Relaxed crystal structures

SrPtZn (Pnma), relaxed in LDA:
{"group": "Pnma", "cell": {"a": 7.268, "b": 4.427, "c": 7.594}, "sites": [["Sr", "4c", 0.0076, 0.25, 0.1922], ["Pt", "4c", 0.2998, 0.25, 0.9022], ["Zn", "4c", 0.165, 0.25, 0.5808]]}

SrPtSn3 (I4mm), relaxed in r2SCAN:
{"group": "I4mm", "cell": {"a": 4.851, "c": 11.168}, "sites": [["Sr", "2a", 0, 0, 0], ["Pt", "2a", 0, 0, 0.6498], ["Sn", "2a", 0, 0, 0.4168], ["Sn", "4b", 0, 0.5, 0.2519]]}
